Relaxed structures from a DFT study of the gas-phase ligand exchange SnCl4 + Al(C2H5)3 → Sn(C2H5)Cl3 + Al(C2H5)2Cl

They can include metastable forms and fragments. Learned potentials proposed many of the starting structures.

A free molecule (2 C, 3 Cl, 5 H and 1 Sn atoms, singlet), relaxed in ωB97X-D3(BJ):
11
pbc="F F F"
Sn -0.026 1.352 0.647
C -0.39 -0.167 -0.769
H 0.013 0.194 -1.727
H -1.483 -0.242 -0.874
C 0.244 -1.49 -0.336
H 0.047 -2.277 -1.082
H -0.162 -1.835 0.628
H 1.335 -1.398 -0.227
Cl -0.932 3.386 0.081
Cl -0.877 0.792 2.709
Cl 2.231 1.685 0.95

The products' complex (1 Al, 6 C, 4 Cl, 15 H and 1 Sn atoms, singlet), relaxed in ωB97X-D3(BJ):
27
pbc="F F F"
Sn -1.426 -1.609 1.411
Cl -0.414 0.565 1.577
Cl -1.897 -0.426 -1.223
Cl -0.992 -2.152 3.634
Cl -3.702 -1.431 1.492
Al -0.278 0.996 -0.781
C -0.831 2.857 -0.915
H -0.073 3.487 -0.413
H -0.789 3.151 -1.98
C -2.227 3.148 -0.344
H -2.51 4.209 -0.444
H -2.288 2.895 0.727
H -3.002 2.552 -0.854
C 1.466 0.263 -1.265
H 1.636 0.492 -2.334
H 1.444 -0.84 -1.213
C 2.631 0.811 -0.426
H 2.522 0.551 0.64
H 3.61 0.423 -0.755
H 2.687 1.912 -0.479
C -0.255 -2.985 0.316
H -0.78 -3.949 0.405
H -0.287 -2.667 -0.733
C 1.162 -3.048 0.885
H 1.763 -3.772 0.314
H 1.668 -2.073 0.822
H 1.162 -3.361 1.939

The reactants' complex (1 Al, 6 C, 4 Cl, 15 H and 1 Sn atoms, singlet), relaxed in ωB97X-D3(BJ):
27
pbc="F F F"
Sn -2.43 -2.182 -0.778
Cl -2.275 -0.112 0.228
Cl -1.087 -2.305 -2.598
Cl -1.991 -3.82 0.725
Cl -4.6 -2.351 -1.442
Al 0.349 0.422 0.102
C 0.19 1.793 1.5
H -0.259 1.349 2.407
H 1.215 2.081 1.806
C -0.59 3.049 1.081
H -0.641 3.81 1.88
H -1.631 2.81 0.803
H -0.135 3.533 0.201
C 0.489 0.936 -1.794
H 0.592 2.034 -1.868
H -0.451 0.703 -2.327
C 1.667 0.25 -2.507
H 1.583 -0.849 -2.463
H 1.744 0.527 -3.573
H 2.633 0.509 -2.04
C 0.898 -1.397 0.632
H 0.471 -2.178 -0.026
H 1.984 -1.469 0.429
C 0.626 -1.727 2.107
H -0.445 -1.638 2.357
H 0.937 -2.748 2.385
H 1.158 -1.029 2.773
